Relaxed structures from a DFT study of these cases:
- an O vacancy with added N near the interface of amorphous SiO2 on amorphous InGaZnO4 (model 2)
- an O vacancy near the interface of amorphous SiO2 on amorphous InGaZnO4 (model 2)

They can include metastable forms and reference structures, such as a clean host or a free molecule. Learned potentials proposed many of the starting structures, and made any amorphous part.

A periodic cell (Ga20In20NO149Si35Zn20, net moment 1 μB), relaxed in r2SCAN:
245
Lattice="11 0 0 0 11 0 0 0 26.7144" pbc="T T T"
In 8.405 5.797 0.1
In 10.994 9.033 0.068
Zn 9.027 1.158 0.235
O 6.989 1.458 0.158
O 3.522 9.055 0.154
O 7.247 3.961 0.539
Zn 10.726 3.517 0.616
O 6.709 6.919 0.745
O 6.798 9.495 0.909
Zn 5.904 0.19 1.007
O 9.745 10.544 0.993
Ga 2.543 10.522 1.109
Zn 2.663 7.564 1.243
O 9.726 7.803 1.29
Zn 2.353 2.547 1.727
O 3.955 6.239 1.687
O 4.227 0.05 1.798
O 9.539 2.409 1.79
O 1.438 9.176 1.814
O 1.019 4.072 2.017
O 9.078 5.326 2.1
O 1.623 0.847 2.162
In 8.486 9.228 2.266
Zn 10.562 0.724 2.449
Zn 10.7 6.559 2.361
In 7.889 3.434 2.584
In 5.717 6.657 2.59
O 1.483 6.833 2.94
O 3.535 3.325 2.961
In 2.831 5.24 3.183
O 6.596 1.992 3.351
O 7.465 7.637 3.455
Ga 4.557 10.257 3.465
O 8.931 10.816 3.537
O 6.745 5.063 3.64
Ga 1.623 8.588 3.639
O 3.529 8.75 3.704
In 0.051 3.605 3.792
Ga 8.484 5.981 3.839
O 6.359 10.184 3.755
Zn 4.812 2.389 4.016
O 0.152 1.634 4.249
Zn 1.911 0.829 4.27
Ga 7.353 0.664 4.428
O 9.137 4.067 4.402
O 4.431 6.253 4.414
O 10.059 6.738 4.426
O 3.854 0.622 4.491
O 0.91 10.011 4.617
Zn 10.076 0.086 5.149
O 1.533 4.639 5.07
Zn 6.878 8.676 5.112
Ga 5.722 5.137 5.326
Ga 3.711 7.71 5.452
O 1.786 7.775 5.541
O 8.623 1.34 5.646
O 4.559 3.638 5.591
O 5.024 9.007 5.961
Ga 2.755 3.612 6.122
In 0.241 6.332 6.115
O 6.643 6.727 6.121
O 8.306 9.565 6.088
O 6.168 0.962 6.224
O 2.349 1.795 6.27
In 9.023 3.242 6.407
O 7.033 4.221 6.403
In 4.298 0.068 6.508
Ga 1.082 9.476 6.462
O 10.973 10.964 6.928
O 3.966 6.667 7.029
O 9.545 5.303 7.119
Zn 7.849 0.387 7.283
Zn 6.138 2.685 7.257
Ga 7.727 5.79 7.32
O 2.684 9.88 7.257
Ga 0.877 1.479 7.404
O 10.878 3.015 7.403
O 10.861 8.313 7.437
Zn 5.56 7.738 7.484
Ga 9.043 8.836 7.569
O 2.791 4.104 7.883
O 8.031 2.27 8.126
O 1.056 6.092 8.176
Ga 2.957 5.94 8.355
O 8.204 7.397 8.352
O 4.421 0.611 8.58
Zn 10.979 4.504 8.647
Zn 3.332 2.491 8.845
O 8.36 10.125 8.771
O 5.388 3.064 8.989
O 5.409 8.724 9.047
O 1.66 1.422 9.072
O 7.178 5.243 9.063
Ga 0.648 7.81 9.221
In 3.536 9.707 9.166
O 2.559 7.747 9.549
Ga 8.597 2.692 9.803
O 4.128 5.733 9.815
Ga 8.704 6.17 9.812
Ga 5.636 4.645 9.911
O 0.476 9.564 10.025
Zn 9.82 10.584 10.006
O 9.967 1.513 10.148
O 9.488 4.38 10.146
O 10.329 7.048 10.244
In 7.03 8.948 10.281
In 5.277 1.347 10.416
Ga 0.701 1.992 10.507
O 3.659 2.603 10.827
O 1.056 3.807 10.838
O 7.351 2.137 11.089
Ga 3.672 7.078 11.13
O 3.474 10.576 11.052
O 7.868 7.123 11.168
O 6.077 10.615 11.294
O 8.721 9.751 11.502
Ga 2.769 3.914 11.647
O 5.87 4.714 11.736
In 1.552 10.099 11.726
Zn 10.618 4.685 11.888
O 5.28 7.85 11.862
O 0.897 1.088 12.083
O 2.952 5.687 12.24
In 9.643 7.959 12.236
O 2.684 8.261 12.289
In 7.604 0.375 12.45
Zn 6.996 3.388 12.644
In 4.391 9.639 12.743
In 6.679 6.402 12.766
O 10.737 6.293 12.872
Zn 1.439 7.037 13.184
O 0.289 9.062 13.297
O 2.656 3.399 13.419
O 6.174 1.853 13.462
O 10.4 3.454 13.615
N 8.056 4.74 13.581
O 8.129 7.693 13.792
O 2.425 10.512 13.79
O 8.934 0.673 13.892
In 1.024 2.072 13.872
O 5.615 10.486 14.164
In 3.479 5.083 14.258
O 5.274 6.238 14.418
Si 1.127 9.86 14.476
Si 9.28 4.067 14.637
Si 5.621 1.003 14.737
O 0.164 0.076 14.998
O 2.177 6.506 15.081
O 4.168 1.533 15.237
Si 9.526 10.965 15.181
Si 8.171 8.106 15.352
O 9.021 9.465 15.438
O 8.343 3.039 15.477
O 4.028 8.256 15.619
O 1.662 2.484 15.727
Si 5.303 7.256 15.714
O 1.434 8.918 15.745
O 9.998 4.935 15.829
O 6.61 8.162 15.82
O 6.611 1.16 16.029
Si 3.186 2.424 16.14
Si 2.524 7.775 16.05
O 3.906 3.993 16.156
O 8.848 7.124 16.42
O 9.199 0.786 16.526
Si 7.991 1.85 16.515
O 5.093 6.245 16.964
Si 9.452 5.801 17.092
Si 4.669 4.761 17.43
O 2.543 7.53 17.634
O 3.185 1.968 17.677
O 5.95 3.927 17.861
O 8.312 5.023 17.937
O 7.949 2.393 18.034
O 10.576 6.235 18.171
O 0.763 0.8 18.411
Si 7.421 3.825 18.539
O 3.649 4.834 18.653
Si 2.034 1.789 18.791
Si 2.59 7.935 19.2
O 1.409 3.203 19.264
O 9.88 9.792 19.266
O 3.006 9.472 19.458
Si 10.868 0.071 19.566
Si 10.872 6.576 19.734
O 1.152 7.551 19.808
O 2.905 1.099 19.974
O 3.672 7.056 19.999
O 7.375 3.866 20.147
Si 3.81 5.464 20.147
O 9.938 1.156 20.355
O 0.133 5.163 20.507
O 9.705 7.449 20.462
Si 2.572 10.621 20.529
Si 9.303 9.013 20.617
O 0.975 10.525 20.631
Si 1.269 4.009 20.663
O 5.269 5.249 20.729
O 2.663 4.761 21.032
O 7.711 9.074 20.973
Si 6.496 4.45 21.381
Si 9.403 0.615 21.798
O 1 2.885 21.794
O 9.835 10.005 21.845
O 7.781 0.563 21.899
O 3.206 10.496 21.98
Si 7.252 10.037 22.23
O 5.861 3.25 22.253
O 7.344 5.472 22.267
O 5.661 9.895 22.327
O 10.046 1.544 22.948
Si 4.407 10.621 23.03
Si 0.473 2.283 23.19
O 4.878 1.114 23.407
O 9.624 5.002 23.411
O 8.804 7.418 23.37
Si 8.261 5.889 23.53
Si 5.309 2.645 23.626
O 7.856 9.756 23.718
O 1.391 1.229 24.033
O 3.954 3.381 24.192
O 0.484 3.497 24.241
O 0.942 6.023 24.287
Si 8.873 8.678 24.388
O 3.885 9.921 24.378
Si 10.782 4.91 24.509
O 6.466 2.84 24.756
O 3.221 7.357 24.813
O 10.317 9.17 24.841
O 7.56 5.646 24.935
Si 2.057 6.386 25.402
Si 4.001 8.669 25.381
O 5.584 8.337 25.455
Si 1.212 1.275 25.66
Si 3.466 3.536 25.725
O 8.161 8.199 25.796
O 2.752 4.97 25.925
O 10.237 4.921 26.058
O 10.791 1.838 26.198
O 2.386 2.371 26.259
O 1.54 10.815 26.265
Si 6.375 2.92 26.378
O 1.302 7.159 26.603
Si 6.738 8.266 26.552
O 4.767 3.189 26.674

A periodic cell (Ga20In20NO149Si35Zn20, charge +1), relaxed in r2SCAN:
245
Lattice="11 0 0 0 11 0 0 0 26.7144" pbc="T T T"
In 10.993 9.043 0.045
In 8.421 5.83 0.103
Zn 9.017 1.174 0.229
O 6.984 1.487 0.177
O 3.525 9.06 0.158
Zn 10.73 3.526 0.604
O 7.235 3.994 0.551
O 6.708 6.938 0.738
O 6.788 9.512 0.896
Zn 5.886 0.199 0.976
O 9.74 10.552 0.97
Ga 2.537 10.527 1.099
Zn 2.662 7.576 1.242
O 9.722 7.802 1.262
Zn 2.351 2.551 1.729
O 3.95 6.243 1.687
O 4.216 0.073 1.786
O 9.548 2.426 1.796
O 1.431 9.186 1.811
O 1.024 4.09 2.01
O 9.086 5.343 2.098
O 1.61 0.852 2.158
In 8.488 9.236 2.232
Zn 10.71 6.575 2.339
Zn 10.564 0.729 2.428
In 7.891 3.46 2.569
In 5.713 6.675 2.575
O 1.48 6.845 2.95
O 3.494 3.316 3.013
In 2.823 5.248 3.173
O 6.596 2.021 3.338
O 7.462 7.66 3.435
Ga 4.551 10.273 3.448
O 8.941 10.823 3.508
O 6.747 5.088 3.63
Ga 1.627 8.606 3.629
O 3.534 8.759 3.692
O 6.353 10.206 3.742
In 0.046 3.609 3.769
Ga 8.487 6.013 3.821
Zn 4.819 2.394 4.019
Zn 1.912 0.845 4.245
O 0.155 1.648 4.257
Ga 7.373 0.676 4.365
O 9.143 4.098 4.393
O 4.419 6.259 4.42
O 10.054 6.777 4.419
O 3.848 0.631 4.482
O 0.913 10.025 4.616
Zn 10.079 0.105 5.13
O 1.527 4.653 5.078
Zn 6.869 8.701 5.082
Ga 5.726 5.155 5.304
Ga 3.714 7.719 5.449
O 1.799 7.794 5.544
O 8.61 1.359 5.603
O 4.58 3.645 5.609
O 5.013 9.028 5.952
Ga 2.763 3.623 6.106
In 0.262 6.343 6.074
O 6.639 6.766 6.092
O 8.299 9.6 6.053
O 6.14 0.997 6.228
O 2.358 1.808 6.275
In 9.008 3.262 6.368
O 7.039 4.261 6.394
In 4.284 0.09 6.498
Ga 1.087 9.494 6.451
O 10.965 10.975 6.927
O 9.542 5.351 7.11
O 3.968 6.694 7.059
Zn 7.819 0.414 7.223
Zn 6.109 2.729 7.226
Ga 7.724 5.837 7.282
O 2.678 9.901 7.271
Ga 0.865 1.505 7.381
O 10.861 3.04 7.369
O 10.867 8.314 7.412
Zn 5.564 7.769 7.464
Ga 9.068 8.875 7.509
O 2.828 4.103 7.879
O 8.019 2.288 8.077
O 1.08 6.098 8.179
O 8.194 7.471 8.328
Ga 2.989 5.912 8.37
O 4.408 0.647 8.592
Zn 10.904 4.556 8.58
O 8.384 10.175 8.72
Zn 3.337 2.487 8.833
O 5.453 3.087 9.018
O 7.119 5.354 9.029
O 5.404 8.771 9.021
O 1.643 1.47 9.055
Ga 0.632 7.78 9.188
In 3.531 9.737 9.162
O 2.556 7.747 9.599
Ga 8.597 2.683 9.742
Ga 8.662 6.21 9.769
O 4.127 5.685 9.901
Zn 9.855 10.613 9.944
Ga 5.683 4.65 9.953
O 0.463 9.532 9.977
O 9.97 1.53 10.104
O 9.432 4.401 10.063
In 7.097 9.03 10.133
O 10.304 7.028 10.225
In 5.309 1.389 10.393
Ga 0.685 2.038 10.485
O 3.679 2.666 10.813
O 0.983 3.833 10.929
O 7.389 2.057 11.05
Ga 3.569 7.104 11.133
O 7.837 7.203 11.126
O 3.4 10.598 11.054
O 6.053 10.606 11.263
O 8.742 9.763 11.458
Ga 2.726 3.958 11.613
In 1.483 10.058 11.703
O 6.233 4.683 11.781
O 5.177 7.884 11.792
Zn 10.455 4.748 11.861
O 0.869 1.051 12.004
In 9.643 7.953 12.201
O 2.965 5.705 12.286
In 7.603 0.328 12.429
O 2.656 8.32 12.386
Zn 7.334 3.3 12.638
In 6.525 6.558 12.634
In 4.399 9.682 12.655
O 10.792 6.341 12.846
Zn 1.478 7.008 13.247
N 9.2 3.876 13.293
O 0.202 9.12 13.258
O 2.733 3.368 13.365
O 6.272 1.905 13.513
In 1.444 1.759 13.823
O 8.151 7.353 13.793
O 10.31 2.738 13.919
O 2.21 10.689 13.878
O 8.607 0.277 14.123
O 5.527 10.523 14.111
In 3.512 5.013 14.284
O 5.317 6.18 14.382
Si 0.975 9.845 14.511
Si 5.594 1.026 14.71
Si 9.491 3.653 14.997
O 4.111 1.564 15.145
O 2.213 6.416 15.116
O 10.98 10.935 15.182
Si 8.182 7.797 15.361
Si 9.373 10.665 15.354
O 9.14 9.07 15.549
O 4.04 8.215 15.554
O 1.429 8.813 15.648
O 1.686 2.526 15.676
Si 5.31 7.218 15.675
O 8.313 2.887 15.755
O 6.633 8.104 15.755
O 10.211 4.66 16.015
Si 2.547 7.73 16.03
O 6.435 1.111 16.104
Si 3.198 2.43 16.154
O 3.974 3.961 16.182
O 8.645 6.635 16.368
O 8.941 0.447 16.7
Si 7.84 1.62 16.692
O 5.092 6.233 16.935
Si 9.52 5.577 17.205
Si 4.74 4.747 17.448
O 2.571 7.564 17.618
O 3.178 1.933 17.668
O 6.074 3.992 17.854
O 8.579 4.674 18.136
O 7.768 2.141 18.212
O 10.573 6.309 18.17
O 0.751 0.813 18.409
Si 7.446 3.655 18.658
O 3.717 4.794 18.665
Si 2.028 1.788 18.798
Si 2.616 7.951 19.193
O 1.424 3.217 19.252
O 9.875 9.796 19.272
O 3.035 9.484 19.463
Si 10.865 0.073 19.571
Si 10.89 6.609 19.751
O 1.177 7.572 19.799
O 2.901 1.108 19.979
O 3.696 7.052 19.963
Si 3.836 5.465 20.149
O 7.333 3.756 20.247
O 9.946 1.169 20.356
O 0.149 5.179 20.486
O 9.725 7.468 20.486
Si 2.578 10.626 20.534
Si 9.304 9.029 20.633
O 0.981 10.517 20.617
Si 1.281 4.021 20.657
O 5.291 5.269 20.743
O 2.674 4.774 21.021
O 7.711 9.088 20.981
Si 6.468 4.434 21.439
Si 9.402 0.636 21.802
O 1.006 2.901 21.788
O 7.779 0.582 21.894
O 9.84 10.028 21.851
O 3.2 10.514 21.988
Si 7.245 10.058 22.232
O 5.78 3.263 22.296
O 7.338 5.456 22.294
O 5.655 9.919 22.328
O 10.047 1.568 22.945
Si 4.397 10.625 23.044
Si 0.477 2.3 23.189
O 9.631 5.023 23.411
O 8.784 7.433 23.361
O 4.86 1.11 23.461
Si 8.262 5.9 23.54
Si 5.265 2.646 23.671
O 7.853 9.78 23.717
O 1.39 1.243 24.035
O 3.91 3.379 24.229
O 0.489 3.512 24.24
O 0.946 6.036 24.289
Si 8.868 8.694 24.378
O 3.86 9.906 24.374
Si 10.785 4.923 24.51
O 6.435 2.865 24.782
O 3.227 7.342 24.831
O 10.318 9.176 24.82
O 7.571 5.66 24.949
Si 2.05 6.39 25.416
O 5.583 8.348 25.442
Si 3.997 8.664 25.383
Si 1.2 1.28 25.661
Si 3.441 3.544 25.763
O 8.16 8.222 25.79
O 2.723 4.974 25.964
O 10.242 4.934 26.059
O 10.778 1.846 26.192
O 2.368 2.37 26.288
O 1.527 10.817 26.261
Si 6.358 2.947 26.403
Si 6.735 8.281 26.54
O 1.293 7.175 26.61
O 4.747 3.205 26.71

A periodic cell (Ga20In20NO149Si35Zn20, net moment 1 μB), relaxed in r2SCAN:
245
Lattice="11 0 0 0 11 0 0 0 26.7144" pbc="T T T"
In 8.405 5.78 0.1
In 10.993 9.021 0.069
Zn 9.017 1.144 0.234
O 6.979 1.443 0.169
O 3.526 9.045 0.164
O 7.238 3.949 0.541
Zn 10.719 3.499 0.616
O 6.715 6.907 0.748
O 6.798 9.483 0.908
Zn 5.896 0.172 1.022
O 9.741 10.531 0.99
Ga 2.537 10.514 1.112
Zn 2.659 7.56 1.252
O 9.723 7.79 1.288
Zn 2.338 2.538 1.734
O 3.95 6.229 1.688
O 4.216 0.046 1.807
O 9.526 2.397 1.786
O 1.428 9.17 1.815
O 1.004 4.066 2.021
O 9.07 5.315 2.098
O 1.609 0.837 2.164
In 8.486 9.214 2.264
Zn 10.553 0.716 2.445
Zn 10.696 6.542 2.355
In 7.878 3.425 2.582
In 5.709 6.654 2.588
O 1.476 6.826 2.938
O 3.516 3.316 2.971
In 2.821 5.234 3.184
O 6.579 1.985 3.345
O 7.455 7.632 3.453
Ga 4.538 10.251 3.475
O 8.92 10.809 3.53
O 6.732 5.058 3.635
Ga 1.607 8.582 3.641
O 3.512 8.741 3.7
O 6.342 10.18 3.749
In 0.039 3.604 3.798
Ga 8.474 5.975 3.834
Zn 4.799 2.378 4.019
O 0.137 1.632 4.247
Zn 1.894 0.825 4.272
Ga 7.341 0.655 4.414
O 9.121 4.065 4.398
O 4.41 6.246 4.419
O 10.051 6.731 4.417
O 3.834 0.617 4.498
O 0.894 10.008 4.618
Zn 10.06 0.093 5.146
O 1.52 4.637 5.072
Zn 6.856 8.674 5.107
Ga 5.706 5.131 5.316
Ga 3.691 7.705 5.455
O 1.769 7.771 5.539
O 8.601 1.345 5.629
O 4.546 3.629 5.593
O 4.999 9.01 5.951
Ga 2.739 3.605 6.119
In 0.225 6.329 6.114
O 6.613 6.731 6.106
O 8.281 9.573 6.079
O 6.141 0.96 6.227
O 2.325 1.791 6.279
In 8.995 3.249 6.4
O 7.012 4.225 6.4
In 4.272 0.068 6.518
Ga 1.062 9.48 6.462
O 10.953 10.969 6.928
O 3.939 6.682 7.048
O 9.512 5.324 7.109
Zn 6.108 2.688 7.25
Zn 7.827 0.389 7.266
Ga 7.693 5.802 7.311
O 2.663 9.87 7.266
Ga 0.841 1.496 7.411
O 10.854 3.041 7.383
O 10.841 8.303 7.416
Zn 5.542 7.744 7.479
Ga 9.03 8.837 7.549
O 2.789 4.103 7.878
O 8.005 2.262 8.104
O 1.042 6.088 8.19
O 8.16 7.42 8.338
Ga 2.944 5.921 8.363
O 4.368 0.629 8.591
Zn 10.908 4.522 8.66
O 8.364 10.134 8.757
Zn 3.289 2.489 8.851
O 5.385 3.062 8.994
O 5.398 8.768 9.019
O 1.593 1.473 9.09
O 7.103 5.29 9.051
Ga 0.616 7.793 9.212
In 3.514 9.712 9.173
O 2.531 7.751 9.596
Ga 8.554 2.688 9.784
O 4.102 5.729 9.842
Ga 8.659 6.163 9.798
Ga 5.602 4.633 9.926
O 0.469 9.555 9.978
Zn 9.82 10.576 10.006
O 9.426 4.375 10.078
O 9.908 1.503 10.17
O 10.266 7.068 10.212
In 7.051 8.988 10.209
In 5.245 1.371 10.424
Ga 0.63 2.014 10.543
O 3.64 2.674 10.807
O 0.924 3.81 10.97
O 7.315 2.123 11.075
Ga 3.593 7.079 11.139
O 7.828 7.153 11.14
O 3.436 10.588 11.062
O 6.059 10.618 11.273
O 8.711 9.724 11.506
Ga 2.659 3.901 11.677
In 1.509 10.065 11.707
O 5.942 4.705 11.761
O 5.209 7.877 11.805
O 0.884 1.032 12.049
Zn 10.363 4.596 12.1
In 9.646 7.907 12.225
O 2.956 5.668 12.28
In 7.603 0.377 12.423
O 2.68 8.29 12.369
In 6.548 6.485 12.648
Zn 7.081 3.392 12.673
In 4.396 9.667 12.707
O 10.818 6.314 12.835
Zn 1.5 6.965 13.22
O 0.241 9.097 13.246
N 8.639 4.359 13.302
O 2.766 3.301 13.418
O 6.19 1.871 13.477
O 10.66 3.131 13.847
O 8.146 7.337 13.804
In 1.302 1.8 13.918
O 2.299 10.632 13.854
O 8.8 0.511 13.994
O 5.61 10.479 14.133
In 3.528 4.976 14.278
O 5.316 6.166 14.388
Si 1.05 9.817 14.48
Si 5.635 0.991 14.728
Si 9.498 3.811 14.734
O 2.232 6.387 15.115
O 0.077 10.959 15.113
O 4.17 1.471 15.239
Si 9.449 10.774 15.233
Si 8.171 7.888 15.334
O 9.085 9.205 15.346
O 8.496 2.886 15.618
O 4.039 8.201 15.558
Si 5.316 7.21 15.669
O 6.612 8.135 15.729
O 1.431 8.791 15.656
O 1.746 2.44 15.786
O 10.089 4.858 15.849
O 6.57 1.148 16.05
Si 2.55 7.701 16.025
Si 3.263 2.376 16.203
O 4.014 3.926 16.18
O 8.701 6.903 16.477
O 9.05 0.484 16.624
Si 7.989 1.696 16.589
O 5.13 6.22 16.935
Si 9.512 5.676 17.127
Si 4.76 4.732 17.436
O 2.586 7.536 17.617
O 3.283 1.926 17.742
O 6.07 3.952 17.869
O 7.913 2.222 18.114
O 8.527 4.8 18.056
O 10.627 6.264 18.143
O 0.816 0.781 18.418
Si 7.496 3.697 18.6
O 3.724 4.8 18.646
Si 2.087 1.765 18.817
Si 2.636 7.926 19.186
O 1.46 3.186 19.265
O 9.905 9.778 19.259
O 3.053 9.462 19.457
Si 10.904 0.048 19.561
Si 10.915 6.577 19.717
O 1.2 7.544 19.799
O 2.923 1.08 20.029
O 3.722 7.039 19.97
Si 3.86 5.449 20.134
O 7.393 3.761 20.203
O 9.983 1.142 20.348
O 0.174 5.157 20.479
O 9.747 7.441 20.455
Si 2.596 10.587 20.544
Si 9.331 9.001 20.613
O 0.999 10.478 20.625
Si 1.309 4.005 20.655
O 5.319 5.236 20.716
O 2.704 4.759 21.018
O 7.737 9.059 20.97
Si 6.512 4.413 21.398
Si 9.431 0.606 21.788
O 1.029 2.896 21.799
O 9.858 9.996 21.841
O 7.808 0.553 21.884
O 3.216 10.436 21.998
Si 7.276 10.029 22.222
O 5.833 3.244 22.275
O 7.364 5.441 22.27
O 5.684 9.893 22.325
O 10.068 1.543 22.934
Si 4.422 10.597 23.037
Si 0.493 2.282 23.187
O 4.866 1.099 23.408
O 9.639 4.989 23.414
O 8.807 7.403 23.369
Si 8.274 5.872 23.532
Si 5.289 2.628 23.642
O 7.875 9.75 23.712
O 1.401 1.222 24.035
O 3.935 3.361 24.209
O 0.497 3.487 24.248
O 0.948 6.014 24.293
Si 8.88 8.664 24.386
O 3.908 9.906 24.392
Si 10.792 4.898 24.515
O 6.45 2.821 24.768
O 3.222 7.345 24.823
O 10.326 9.15 24.839
O 7.569 5.629 24.935
Si 2.058 6.377 25.412
Si 4.006 8.653 25.393
O 5.587 8.31 25.461
Si 1.207 1.263 25.662
Si 3.455 3.523 25.742
O 8.164 8.191 25.792
O 2.748 4.961 25.941
O 10.242 4.909 26.062
O 10.781 1.822 26.194
O 2.372 2.361 26.274
O 1.538 10.803 26.265
Si 6.363 2.903 26.39
O 1.3 7.151 26.611
Si 6.744 8.252 26.554
O 4.756 3.175 26.69

A periodic cell (Ga20In20NO149Si35Zn20, charge +1, net moment 2 μB), relaxed in r2SCAN:
245
Lattice="11 0 0 0 11 0 0 0 26.7144" pbc="T T T"
In 8.371 5.747 0.065
In 0 9.041 0.097
Zn 9.01 1.183 0.235
O 6.973 1.442 0.167
O 3.525 9.065 0.165
O 7.233 3.936 0.545
Zn 10.725 3.526 0.612
O 6.707 6.892 0.748
Zn 5.875 0.145 0.945
O 6.794 9.469 0.917
Ga 2.549 10.527 1.121
O 9.717 10.576 1.052
Zn 2.664 7.569 1.241
O 9.747 7.858 1.348
Zn 2.351 2.557 1.705
O 3.95 6.235 1.684
O 4.233 0.055 1.811
O 9.541 2.416 1.796
O 1.44 9.191 1.83
O 1.016 4.077 2.016
O 9.072 5.338 2.082
O 1.629 0.858 2.189
Zn 10.703 6.551 2.35
In 8.457 9.221 2.298
Zn 10.576 0.751 2.464
In 7.891 3.436 2.586
In 5.714 6.644 2.584
O 1.484 6.84 2.935
O 3.503 3.314 2.986
In 2.824 5.244 3.177
O 6.606 2.016 3.402
O 7.459 7.635 3.461
Ga 4.582 10.254 3.468
O 8.986 10.848 3.549
O 6.753 5.063 3.635
Ga 1.616 8.588 3.644
O 3.527 8.763 3.717
In 0.063 3.605 3.796
Ga 8.49 5.981 3.828
O 6.397 10.188 3.755
Zn 4.803 2.395 4.012
Zn 1.925 0.85 4.299
O 0.139 1.624 4.251
O 9.143 4.051 4.396
O 4.433 6.247 4.408
O 10.066 6.722 4.423
O 3.88 0.611 4.509
Ga 7.314 0.684 4.482
O 0.875 10.011 4.629
O 1.536 4.649 5.068
Zn 6.898 8.655 5.129
Zn 10.069 0.017 5.175
Ga 5.73 5.136 5.318
Ga 3.719 7.709 5.445
O 1.79 7.781 5.536
O 4.574 3.631 5.606
O 8.659 1.294 5.674
O 5.047 9.004 5.954
O 8.386 9.541 6.033
Ga 2.761 3.625 6.114
In 0.241 6.326 6.122
O 6.641 6.723 6.117
O 6.211 0.953 6.226
O 2.325 1.811 6.224
In 9.04 3.255 6.406
O 7.049 4.217 6.383
In 4.333 0.04 6.516
Ga 1.097 9.461 6.469
O 10.981 10.975 6.912
O 3.964 6.668 7.019
O 9.548 5.306 7.111
Zn 6.129 2.709 7.247
Zn 7.862 0.404 7.341
Ga 7.736 5.791 7.311
O 2.693 9.887 7.254
Ga 0.884 1.498 7.393
O 10.88 3.026 7.411
O 10.873 8.318 7.439
Zn 5.559 7.722 7.493
Ga 9.05 8.828 7.565
O 2.795 4.104 7.878
O 8.019 2.29 8.115
O 1.06 6.088 8.172
O 8.199 7.396 8.339
Ga 2.958 5.948 8.354
O 4.433 0.62 8.566
Zn 0.013 4.495 8.691
Zn 3.347 2.497 8.84
O 8.363 10.12 8.751
O 5.386 3.069 8.982
O 7.181 5.237 9.047
O 5.412 8.75 9.025
O 1.678 1.426 9.051
Ga 0.651 7.812 9.227
In 3.531 9.713 9.173
O 2.561 7.748 9.54
Ga 8.598 2.69 9.808
O 4.141 5.745 9.801
Ga 8.705 6.163 9.807
Ga 5.642 4.652 9.909
O 0.476 9.571 10.017
Zn 9.803 10.571 10.024
O 9.975 1.504 10.095
O 9.483 4.373 10.148
O 10.323 7.05 10.23
In 6.997 8.92 10.315
In 5.276 1.344 10.43
Ga 0.703 1.983 10.488
O 3.662 2.613 10.812
O 1.051 3.809 10.794
O 3.47 10.588 11.05
O 7.349 2.122 11.079
Ga 3.678 7.075 11.13
O 7.865 7.104 11.164
O 6.065 10.61 11.293
O 8.701 9.736 11.496
Ga 2.756 3.92 11.634
O 5.876 4.707 11.727
In 1.547 10.099 11.724
O 5.293 7.859 11.842
Zn 10.614 4.667 11.898
O 0.891 1.09 12.066
O 2.957 5.685 12.229
In 9.639 7.948 12.238
O 2.691 8.262 12.28
In 7.574 0.351 12.479
Zn 7.002 3.38 12.64
In 6.68 6.389 12.773
In 4.378 9.637 12.755
O 10.748 6.289 12.852
Zn 1.444 7.037 13.188
O 0.29 9.057 13.284
O 2.635 3.394 13.397
O 6.156 1.859 13.453
O 10.399 3.455 13.607
N 8.057 4.734 13.573
O 8.128 7.683 13.784
O 2.42 10.509 13.78
O 8.944 0.679 13.872
In 1.014 2.061 13.869
O 5.632 10.493 14.146
In 3.466 5.066 14.262
O 5.26 6.232 14.402
Si 1.123 9.854 14.471
Si 9.281 4.067 14.636
Si 5.614 1.009 14.736
O 0.16 0.073 14.984
O 2.173 6.502 15.072
O 4.155 1.518 15.235
Si 9.52 10.966 15.169
Si 8.168 8.101 15.346
O 9.008 9.468 15.412
O 8.343 3.034 15.466
O 4.023 8.252 15.604
O 1.657 2.483 15.716
Si 5.295 7.247 15.704
O 1.429 8.911 15.734
O 9.994 4.938 15.824
O 6.605 8.148 15.805
O 6.608 1.166 16.02
Si 2.521 7.77 16.047
Si 3.176 2.411 16.144
O 3.898 3.978 16.152
O 8.857 7.132 16.415
O 9.195 0.784 16.514
Si 7.99 1.852 16.512
O 5.079 6.234 16.949
Si 9.447 5.802 17.09
Si 4.662 4.751 17.427
O 2.54 7.53 17.628
O 3.168 1.953 17.677
O 5.943 3.917 17.854
O 8.295 5.027 17.921
O 7.952 2.396 18.028
O 10.565 6.227 18.177
O 0.748 0.792 18.421
Si 7.415 3.825 18.531
O 3.643 4.826 18.65
Si 2.022 1.778 18.799
Si 2.582 7.931 19.198
O 1.402 3.195 19.269
O 9.866 9.785 19.283
O 2.997 9.468 19.46
Si 10.856 0.063 19.58
Si 10.865 6.57 19.739
O 1.144 7.548 19.803
O 2.895 1.091 19.982
O 3.664 7.051 19.993
O 7.371 3.867 20.14
Si 3.804 5.46 20.143
O 9.928 1.147 20.374
O 0.13 5.159 20.513
O 9.701 7.44 20.476
Si 2.562 10.611 20.535
Si 9.297 9.002 20.634
O 0.964 10.516 20.643
Si 1.266 4.005 20.665
O 5.264 5.25 20.726
O 2.661 4.754 21.032
O 7.705 9.059 20.997
Si 6.499 4.462 21.372
Si 9.399 0.605 21.817
O 0.997 2.884 21.803
O 7.777 0.551 21.932
O 9.828 9.993 21.868
O 3.193 10.483 21.989
O 7.357 5.497 22.238
Si 7.244 10.024 22.248
O 5.873 3.271 22.266
O 5.653 9.889 22.342
O 10.045 1.536 22.965
Si 4.398 10.623 23.03
Si 0.471 2.279 23.194
O 4.861 1.123 23.392
O 9.618 4.979 23.41
O 8.848 7.406 23.399
Si 8.265 5.885 23.513
Si 5.3 2.649 23.619
O 7.834 9.729 23.742
O 1.387 1.223 24.045
O 3.947 3.385 24.196
O 0.487 3.49 24.254
O 0.928 6.027 24.297
Si 8.871 8.672 24.408
O 3.89 9.935 24.395
Si 10.777 4.902 24.505
O 6.45 2.822 24.765
O 3.206 7.366 24.828
O 7.534 5.631 24.905
O 10.292 9.216 24.89
Si 2.045 6.39 25.409
Si 3.998 8.675 25.386
O 5.579 8.327 25.468
Si 1.199 1.274 25.666
Si 3.453 3.539 25.724
O 8.168 8.162 25.814
O 2.739 4.973 25.933
O 10.224 4.918 26.056
O 10.777 1.833 26.211
O 2.371 2.373 26.271
O 1.521 10.82 26.295
Si 6.351 2.901 26.381
O 1.29 7.163 26.616
Si 6.738 8.239 26.555
O 4.748 3.182 26.685
